Relaxed surfaces of HgMnTeO6 (P312)

Miller indices refer to the conventional cell with roughly a = 5.1 Å, c = 4.8 Å. A slab's termination, or an adsorbate's site, needn't be the most stable one. Unless it was free, the lattice is the bulk crystal's, which may come from another functional.

A (0001) slab with H2O added as an adsorbate (2 H, 8 Hg, 8 Mn, 49 O and 8 Te atoms, net moment 24 μB), relaxed in r2SCAN+U with the first 22 atoms held:
75
Lattice="5.0831 8.8043 0 -5.0831 8.8043 0 0 0 24.2" pbc="T T F"
Hg -0.016 8.809 6.634
Hg 5.065 8.809 6.635
O -1.012 1.802 7.235
O -1.038 7.021 7.18
O 4.045 7.02 7.179
O -3.028 8.808 7.178
O 2.055 8.808 7.178
O -1.012 10.606 7.235
O 1.521 2.746 7.321
O -0.632 4.354 7.338
O -3.504 6.095 7.271
O 1.579 6.095 7.271
O 1.521 11.55 7.321
O -0.631 13.158 7.338
Te 0.015 5.821 8.326
Mn -2.559 7.299 8.312
Mn 2.524 7.298 8.312
Te 0.016 14.625 8.325
Mn 0.003 2.974 8.369
Te -2.567 10.326 8.374
Te 2.516 10.326 8.373
Mn 0.002 11.778 8.369
O -4.157 7.226 9.337
O 0.923 7.231 9.332
O -1.839 8.803 9.307
O 3.243 8.802 9.304
O 0.89 1.565 9.395
O -1.602 6.082 9.383
O 3.48 6.075 9.38
O 0.89 10.372 9.399
O -1.592 2.765 9.454
O 0.651 4.387 9.467
O -1.592 11.569 9.455
O 0.651 13.19 9.466
Hg -2.519 4.408 10.824
Hg -2.497 13.21 10.842
Hg -0.056 8.807 10.87
Hg 5.036 8.83 10.866
O 1.603 6.024 12.238
O 4.12 7.186 12.213
O -3.197 8.782 12.246
O 1.577 2.787 12.317
O -3.431 5.98 12.316
O -0.953 7.186 12.281
O 1.855 8.798 12.252
O -0.956 10.487 12.349
O 4.11 10.464 12.329
O -0.662 13.201 12.34
O -0.741 4.393 12.366
O 1.6 11.63 12.388
Te 0.021 5.894 13.308
Mn 2.538 7.357 13.301
Te 0.002 14.733 13.306
Mn 0.003 2.903 13.371
Mn -2.552 7.383 13.357
Te -2.587 10.236 13.373
Te 2.506 10.215 13.396
Mn 0.004 11.724 13.392
O 0.941 1.705 14.43
O 0.556 4.396 14.429
O 3.498 6.127 14.358
O -4.091 7.145 14.383
O 1.021 7.108 14.407
O 3.149 8.73 14.375
O -1.937 8.784 14.388
O -1.51 2.616 14.531
O -1.518 6.201 14.479
O 0.942 10.515 14.453
O -1.566 11.501 14.505
O 0.461 13.224 14.522
Hg -2.541 4.409 15.02
Hg -2.467 13.08 15.491
H 1.445 6.504 15.839
O 1.862 6.01 16.628
H 2.634 6.554 16.837

A (0001) slab with NH3 added as an adsorbate (3 H, 8 Hg, 8 Mn, 1 N, 48 O and 8 Te atoms, net moment 24 μB), relaxed in r2SCAN+U with the first 22 atoms held:
76
Lattice="5.0831 8.8043 0 -5.0831 8.8043 0 0 0 24.2" pbc="T T F"
Hg -0.016 8.809 6.634
Hg 5.065 8.809 6.635
O -1.012 1.802 7.235
O -1.038 7.021 7.18
O 4.045 7.02 7.179
O -3.028 8.808 7.178
O 2.055 8.808 7.178
O -1.012 10.606 7.235
O 1.521 2.746 7.321
O -0.632 4.354 7.338
O -3.504 6.095 7.271
O 1.579 6.095 7.271
O 1.521 11.55 7.321
O -0.631 13.158 7.338
Te 0.015 5.821 8.326
Mn -2.559 7.299 8.312
Mn 2.524 7.298 8.312
Te 0.016 14.625 8.325
Mn 0.003 2.974 8.369
Te -2.567 10.326 8.374
Te 2.516 10.326 8.373
Mn 0.002 11.778 8.369
O -4.156 7.225 9.338
O 0.922 7.232 9.331
O -1.839 8.803 9.307
O 3.243 8.802 9.302
O 0.889 1.564 9.395
O -1.602 6.082 9.383
O 3.48 6.076 9.38
O 0.89 10.371 9.399
O -1.591 2.765 9.455
O 0.65 4.387 9.466
O -1.592 11.57 9.455
O 0.653 13.19 9.465
Hg -2.516 4.411 10.824
Hg -2.495 13.209 10.845
Hg -0.054 8.798 10.871
Hg 5.037 8.837 10.865
O 1.608 6.032 12.221
O 4.131 7.196 12.21
O -3.192 8.773 12.249
O 1.86 8.809 12.247
O 1.575 2.777 12.309
O -3.422 5.972 12.334
O -0.953 7.178 12.283
O 4.113 10.47 12.335
O -0.653 13.205 12.336
O -0.74 4.394 12.375
O -0.955 10.489 12.35
O 1.604 11.641 12.396
Te 0.039 5.893 13.311
Mn 2.538 7.361 13.298
Te -0.002 14.741 13.308
Mn 0.011 2.908 13.377
Mn -2.543 7.379 13.365
Te -2.587 10.231 13.368
Te 2.509 10.218 13.398
Mn 0.004 11.729 13.39
O 3.488 6.122 14.346
O 0.947 1.702 14.433
O 0.587 4.397 14.423
O -4.086 7.143 14.393
O 1.023 7.125 14.388
O 3.148 8.733 14.379
O -1.932 8.787 14.392
O -1.503 2.616 14.541
O -1.5 6.206 14.494
O 0.944 10.521 14.457
O -1.575 11.511 14.495
O 0.448 13.227 14.531
Hg -2.545 4.413 14.96
Hg -2.399 13.026 15.581
H 1.527 6.451 15.969
N 2.028 5.911 16.709
H 2.832 6.464 16.983
H 1.425 5.753 17.507

A (0001) slab with NH3 added as an adsorbate (3 H, 8 Hg, 8 Mn, 1 N, 48 O and 8 Te atoms, net moment 24 μB), relaxed in r2SCAN+U with the first 22 atoms held:
76
Lattice="5.0831 8.8043 0 -5.0831 8.8043 0 0 0 24.2" pbc="T T F"
Hg -0.016 8.809 6.634
Hg 5.065 8.809 6.635
O -1.012 1.802 7.235
O -1.038 7.021 7.18
O 4.045 7.02 7.179
O -3.028 8.808 7.178
O 2.055 8.808 7.178
O -1.012 10.606 7.235
O 1.521 2.746 7.321
O -0.632 4.354 7.338
O -3.504 6.095 7.271
O 1.579 6.095 7.271
O 1.521 11.55 7.321
O -0.631 13.158 7.338
Te 0.015 5.821 8.326
Mn -2.559 7.299 8.312
Mn 2.524 7.298 8.312
Te 0.016 14.625 8.325
Mn 0.003 2.974 8.369
Te -2.567 10.326 8.374
Te 2.516 10.326 8.373
Mn 0.002 11.778 8.369
O -4.157 7.225 9.338
O 0.923 7.231 9.331
O -1.839 8.803 9.307
O 3.243 8.802 9.303
O 0.889 1.564 9.395
O -1.601 6.082 9.383
O 3.48 6.076 9.38
O 0.89 10.372 9.399
O -1.591 2.765 9.455
O 0.65 4.387 9.467
O -1.592 11.57 9.456
O 0.652 13.19 9.465
Hg -2.516 4.411 10.823
Hg -2.496 13.209 10.842
Hg -0.056 8.798 10.872
Hg 5.033 8.834 10.865
O 1.603 6.029 12.219
O 4.126 7.187 12.206
O 1.86 8.804 12.244
O 1.574 2.777 12.31
O -3.427 5.969 12.334
O -0.959 7.177 12.283
O -3.199 8.772 12.251
O -0.958 10.482 12.35
O 4.112 10.467 12.332
O -0.654 13.197 12.332
O -0.744 4.393 12.373
O 1.603 11.634 12.393
Te 0.033 5.893 13.309
Mn 2.535 7.355 13.293
Te -0.007 14.734 13.306
Mn 0.008 2.908 13.376
Mn -2.55 7.377 13.365
Te -2.591 10.23 13.369
Te 2.509 10.213 13.396
Mn 0.003 11.722 13.388
O 3.482 6.113 14.342
O 0.944 1.704 14.434
O 0.581 4.396 14.421
O -4.094 7.137 14.392
O 1.021 7.123 14.385
O 3.15 8.727 14.373
O -1.94 8.785 14.394
O -1.506 2.613 14.538
O -1.503 6.204 14.495
O 0.943 10.514 14.454
O -1.575 11.507 14.494
O 0.445 13.219 14.529
Hg 2.533 13.216 14.964
Hg -2.409 13.023 15.576
H 1.513 6.446 15.971
N 1.991 5.889 16.714
H 2.778 6.436 17.042
H 1.358 5.705 17.481

A (0001) slab (8 Hg, 8 Mn, 48 O and 8 Te atoms, net moment 24 μB), relaxed in r2SCAN+U with the first 22 atoms held:
72
Lattice="5.0831 8.8043 0 -5.0831 8.8043 0 0 0 24.2" pbc="T T F"
Hg -0.016 8.809 6.634
Hg 5.065 8.809 6.635
O -1.012 1.802 7.235
O -1.038 7.021 7.18
O 4.045 7.02 7.179
O -3.028 8.808 7.178
O 2.055 8.808 7.178
O -1.012 10.606 7.235
O 1.521 2.746 7.321
O -0.632 4.354 7.338
O -3.504 6.095 7.271
O 1.579 6.095 7.271
O 1.521 11.55 7.321
O -0.631 13.158 7.338
Te 0.015 5.821 8.326
Mn -2.559 7.299 8.312
Mn 2.524 7.298 8.312
Te 0.016 14.625 8.325
Mn 0.003 2.974 8.369
Te -2.567 10.326 8.374
Te 2.516 10.326 8.373
Mn 0.002 11.778 8.369
O -4.158 7.228 9.336
O 0.925 7.228 9.336
O -1.838 8.802 9.304
O 3.246 8.802 9.303
O 0.892 1.567 9.398
O -1.602 6.08 9.382
O 3.481 6.079 9.381
O 0.891 10.37 9.398
O -1.592 2.766 9.454
O 0.648 4.387 9.468
O -1.592 11.571 9.454
O 0.648 13.191 9.467
Hg -2.496 4.402 10.829
Hg -2.496 13.206 10.83
Hg -0.05 8.805 10.87
Hg 5.033 8.805 10.87
O -0.953 7.158 12.245
O 4.13 7.158 12.245
O -3.194 8.779 12.231
O 1.889 8.779 12.231
O -0.944 1.667 12.318
O -3.436 5.957 12.301
O 1.647 5.958 12.301
O -0.944 10.471 12.318
O 1.612 2.814 12.365
O -0.708 4.389 12.395
O 1.612 11.619 12.364
O -0.708 13.194 12.395
Te 0.022 5.913 13.325
Mn -2.547 7.365 13.33
Mn 2.536 7.366 13.33
Te 0.022 14.717 13.325
Mn 0.013 2.886 13.389
Te -2.562 10.213 13.374
Te 2.521 10.213 13.374
Mn 0.013 11.69 13.388
O 0.958 1.682 14.429
O -4.066 7.136 14.378
O 1.018 7.136 14.378
O -1.914 8.745 14.361
O 3.169 8.746 14.36
O 0.958 10.486 14.429
O 0.483 4.396 14.521
O -1.533 6.194 14.464
O 3.55 6.194 14.464
O -1.509 11.413 14.521
O 3.574 11.413 14.52
O 0.481 13.2 14.521
Hg -2.529 4.398 15.064
Hg -2.527 13.202 15.064
